Relaxed point defects in Mg2Ge3O8 (P4332)

Each is one defect in a periodic cell, named by the atoms that it adds and removes. Nearby atoms may have rearranged, and its site needn't be the most stable one. Unless it was free, the lattice is the bulk crystal's, which may come from another functional.

One interstitial Ge atom (Ge25Mg16O64, charge +3, atomic moments summing to 0.8 μB), loosely relaxed in r2SCAN:
105
Lattice="8.2493 8.2493 0 8.2493 0 -8.2493 0 8.2493 -8.2493" pbc="T T T"
Ge 8.247 8.303 -16.36
Mg 10.212 10.291 -14.417
Mg 14.387 14.404 -14.402
O 13.175 13.161 -13.549
Ge 7.172 9.271 -13.365
Ge 13.359 11.353 -13.403
Ge 11.285 13.391 -13.385
O 11.388 11.408 -13.315
O 7.006 7.384 -13.17
O 8.989 9.385 -13.218
Mg 16.414 12.379 -12.382
Mg 12.346 8.224 -12.303
O 11.164 13.2 -11.569
O 11.068 9.425 -11.478
O 13.127 11.164 -11.53
Ge 7.163 7.187 -11.356
O 7.249 9.168 -11.42
Ge 9.253 9.245 -11.333
Ge 11.307 11.314 -11.329
O 9.035 7.428 -11.192
O 9.323 11.23 -11.245
O 7.289 5.365 -11.147
O 5.264 7.343 -11.1
Mg 10.263 6.229 -10.311
Mg 6.159 10.336 -10.293
Mg 14.342 10.303 -10.303
Mg 10.274 14.396 -10.349
O 9.093 9.484 -9.453
O 11.122 11.461 -9.507
O 7.338 3.28 -9.433
O 7.042 7.122 -9.351
O 7.358 11.562 -9.403
Ge 9.19 3.119 -9.268
Ge 7.136 5.115 -9.276
Ge 5.114 7.149 -9.297
Ge 13.328 7.24 -9.25
Mg 3.071 9.277 -9.285
Ge 9.247 11.296 -9.275
O 9.149 5.027 -9.204
Ge 7.193 13.37 -9.238
O 5.303 5.3 -9.128
O 11.521 7.058 -9.095
O 3.234 7.201 -9.141
O 5.11 9.144 -9.078
O 9.154 13.309 -9.148
O 13.484 9.113 -9.028
Mg 12.381 4.155 -8.253
Mg 12.321 12.32 -8.257
Mg 8.249 8.238 -8.241
O 9.371 3.241 -7.461
O 7.388 5.26 -7.407
O 9.445 7.005 -7.359
O 9.382 11.484 -7.447
O 7.402 13.528 -7.357
O 1.187 7.026 -7.318
O 4.995 7.314 -7.324
O 13.255 7.313 -7.289
Ge 9.21 5.133 -7.181
Ge 3.047 7.202 -7.159
Ge 11.258 7.2 -7.205
O 3.161 9.065 -7.216
Ge 5.16 9.296 -7.21
Ge 13.275 9.287 -7.219
Ge 9.206 13.323 -7.182
O 11.189 5.225 -7.123
O 2.947 5.278 -7.134
O 11.427 9.025 -7.073
O 4.963 11.099 -7.057
O 6.968 0.875 -6.981
O 4.939 2.854 -7.024
O 7.007 9.121 -7.021
Mg 6.17 6.157 -6.169
Mg 10.263 10.297 -6.222
O 1.177 4.993 -5.365
O 9.392 4.982 -5.372
O 5.199 1.12 -5.25
O 4.919 4.928 -5.289
O 3.189 7.009 -5.307
O 11.409 6.964 -5.326
O 5.187 9.341 -5.28
Ge 5.135 3.105 -5.151
Ge 7.188 9.276 -5.194
Ge 3.049 5.176 -5.115
O 6.945 2.912 -5.004
O 3.131 3.168 -5.027
O 9.026 9.41 -5.023
O 6.939 11.14 -5.027
O 7.036 7.401 -4.926
Mg 8.177 4.139 -4.107
Mg 12.328 8.184 -4.145
O 4.886 2.949 -3.253
O 2.914 4.996 -3.284
O 7.317 9.201 -3.174
Ge 9.249 9.253 -3.196
O 2.861 1.145 -3.109
Ge 3.081 3.143 -3.099
Ge 7.21 7.219 -3.111
O 1.109 2.973 -2.989
O 9.092 7.451 -2.959
O 7.351 5.423 -2.855
O 5.358 7.39 -2.805
O 0.997 1.221 -1.188
O 2.935 3.093 -1.23
O 7.186 7.218 -1.005
O 5.389 5.378 -0.874

O in place of one Ge atom (Ge23Mg16O65, charge -6), loosely relaxed in r2SCAN:
104
Lattice="8.2493 8.2493 0 8.2493 0 -8.2493 0 8.2493 -8.2493" pbc="T T T"
Mg 14.45 14.389 -14.684
Mg 10.265 10.278 -14.237
O 13.306 13.224 -13.672
Ge 13.49 11.408 -13.558
Ge 7.132 9.235 -13.373
O 11.488 11.541 -13.403
Ge 11.4 13.452 -13.402
O 6.952 7.272 -13.336
O 8.882 9.507 -13.071
Mg 16.449 12.433 -12.422
Mg 4.272 8.271 -12.279
Mg 8.332 12.287 -12.264
O 11.174 9.501 -11.808
O 13.314 11.239 -11.79
O 6.446 8.903 -11.699
O 11.301 13.29 -11.578
Ge 7.043 7.124 -11.473
O 8.839 7.438 -11.443
Ge 11.455 11.346 -11.363
O 9.634 11.286 -11.238
O 7.251 5.299 -11.143
O 5.116 6.975 -11.069
Ge 9.409 9.333 -11.038
Mg 6.212 10.227 -10.32
Mg 10.306 14.431 -10.347
Mg 10.205 6.585 -10.242
Mg 14.051 10.668 -10.133
O 8.012 9.757 -9.991
O 12.085 11.253 -9.714
O 10.092 8.5 -9.59
O 7.383 3.333 -9.358
O 7.059 7.079 -9.367
Ge 5.077 7.109 -9.255
Ge 9.291 3.14 -9.223
O 9.181 5.101 -9.168
Ge 7.165 5.162 -9.214
Ge 13.487 7.339 -9.234
O 6.407 11.702 -9.212
Ge 7.275 13.219 -9.212
O 9.117 13.476 -9.157
O 5.182 9.011 -9.089
O 11.737 6.846 -9.021
O 3.246 7.06 -9.047
O 13.572 9.172 -9.021
O 5.344 5.277 -8.913
Mg 8.408 8.483 -8.542
Mg 4.457 12.341 -8.479
Mg 8.285 0.124 -8.184
Mg 11.968 12.232 -8.158
O 9.991 11.657 -7.502
O 9.43 3.26 -7.395
O 7.478 5.278 -7.324
O 1.215 7.115 -7.264
O 9.508 7.061 -7.331
Ge 5.199 9.256 -7.277
Ge 9.356 13.33 -7.254
O 7.553 13.352 -7.298
Ge 9.306 5.181 -7.156
O 5.036 7.337 -7.245
Ge 11.337 7.264 -7.234
O 13.315 7.495 -7.225
Ge 13.336 9.403 -7.216
O 11.271 5.24 -7.101
Ge 3.024 7.303 -7.147
O 7.116 9.076 -7.055
O 11.453 9.095 -7.136
O 4.994 11.064 -7.097
O 7.025 1.007 -6.957
O 4.978 2.988 -7.02
O 3.078 5.429 -7.017
O 3.235 9.102 -7.029
Mg 6.21 6.17 -6.166
Mg 10.321 10.347 -6.202
O 1.211 5.057 -5.366
O 5.081 1.242 -5.344
O 9.457 5.037 -5.327
O 11.517 7.04 -5.313
O 5.334 9.339 -5.329
O 4.968 5.015 -5.187
O 3.205 7.087 -5.226
Ge 7.268 9.274 -5.213
O 7.087 11.182 -5.205
Ge 5.142 3.181 -5.114
Ge 3.051 5.276 -5.052
O 3.149 3.285 -5.005
O 9.088 9.436 -5.001
O 6.937 2.959 -4.917
O 7.1 7.378 -4.886
Mg 4.232 8.269 -4.112
O 2.866 1.247 -3.237
O 4.877 3.005 -3.247
O 2.883 5.099 -3.231
O 7.325 9.263 -3.213
Ge 3.08 3.17 -3.056
Ge 9.285 9.319 -3.091
O 1.108 3.051 -2.993
Ge 7.258 7.231 -3.037
O 9.151 7.49 -2.982
O 7.389 5.381 -2.867
O 5.359 7.363 -2.827
O 0.943 1.316 -1.189
O 2.937 3.28 -1.233
O 7.2 7.338 -1.145
O 5.594 5.629 -0.543

O in place of one Ge atom (Ge23Mg16O65, charge -5, atomic moments summing to 0.9 μB), loosely relaxed in r2SCAN:
104
Lattice="8.2493 8.2493 0 8.2493 0 -8.2493 0 8.2493 -8.2493" pbc="T T T"
Mg 14.451 14.42 -14.569
Mg 10.262 10.297 -14.324
O 13.282 13.212 -13.659
Ge 13.475 11.394 -13.55
Ge 7.178 9.252 -13.369
O 11.475 11.51 -13.399
Ge 11.39 13.43 -13.413
O 7.017 7.297 -13.28
O 8.947 9.5 -13.096
Mg 16.448 12.423 -12.42
Mg 4.181 8.254 -12.294
Mg 8.339 12.317 -12.286
O 13.302 11.25 -11.776
O 11.204 9.463 -11.692
O 6.67 8.982 -11.639
O 11.284 13.281 -11.582
Ge 7.105 7.174 -11.433
O 8.945 7.489 -11.364
O 9.617 11.27 -11.262
Ge 11.454 11.354 -11.344
O 7.308 5.348 -11.148
O 5.171 7.07 -11.09
Ge 9.43 9.351 -11.112
Mg 10.219 6.462 -10.274
Mg 6.274 10.235 -10.265
Mg 10.292 14.426 -10.343
Mg 14.018 10.682 -10.104
O 8.141 9.68 -9.866
O 12.07 11.248 -9.695
O 7.377 3.342 -9.38
O 7.078 7.086 -9.365
O 10.018 8.726 -9.424
Ge 5.077 7.122 -9.27
Ge 13.449 7.351 -9.27
Ge 9.28 3.125 -9.245
O 9.185 5.099 -9.173
Ge 7.163 5.163 -9.224
O 6.498 11.722 -9.2
Ge 7.228 13.318 -9.25
O 9.092 13.477 -9.174
O 3.252 7.069 -9.07
O 11.635 7.09 -9.08
O 5.211 9.023 -9.083
O 5.343 5.286 -8.96
O 13.615 9.166 -8.989
Mg 4.501 12.26 -8.524
Mg 8.345 8.385 -8.398
Mg 8.265 0.084 -8.207
Mg 11.947 12.197 -8.125
O 9.949 11.663 -7.498
O 9.419 3.268 -7.42
O 7.476 5.287 -7.339
O 1.216 7.106 -7.282
O 9.502 7.061 -7.321
O 5.034 7.327 -7.257
O 13.31 7.432 -7.25
Ge 5.183 9.248 -7.266
Ge 9.306 13.338 -7.28
O 7.486 13.46 -7.339
Ge 9.307 5.177 -7.179
Ge 3.021 7.285 -7.165
Ge 11.335 7.261 -7.215
Ge 13.364 9.368 -7.182
O 11.277 5.266 -7.148
O 11.485 9.086 -7.065
O 4.988 11.057 -7.094
O 4.985 2.952 -6.992
O 3.071 5.416 -7.031
O 3.238 9.087 -7.043
O 7.088 9.083 -7.031
O 7.043 0.973 -6.947
Mg 6.196 6.153 -6.166
Mg 10.298 10.351 -6.207
O 9.471 5.025 -5.355
O 1.191 5.052 -5.385
O 5.144 1.19 -5.294
O 11.501 7.017 -5.312
O 5.313 9.351 -5.319
O 4.963 4.994 -5.186
O 3.193 7.07 -5.242
Ge 7.252 9.281 -5.198
O 7.071 11.188 -5.197
Ge 5.157 3.163 -5.094
Ge 3.041 5.255 -5.078
O 3.154 3.261 -5.003
O 9.075 9.436 -5.004
O 6.964 2.959 -4.932
O 7.086 7.383 -4.909
Mg 4.216 8.256 -4.143
O 2.848 1.235 -3.234
O 4.891 2.969 -3.23
O 2.882 5.074 -3.25
O 7.319 9.251 -3.211
Ge 3.084 3.146 -3.062
Ge 7.243 7.231 -3.069
Ge 9.269 9.31 -3.093
O 1.103 3.043 -2.994
O 9.136 7.483 -2.987
O 7.375 5.39 -2.916
O 5.355 7.41 -2.852
O 0.919 1.302 -1.192
O 2.93 3.262 -1.242
O 7.178 7.253 -1.145
O 5.442 5.599 -0.758
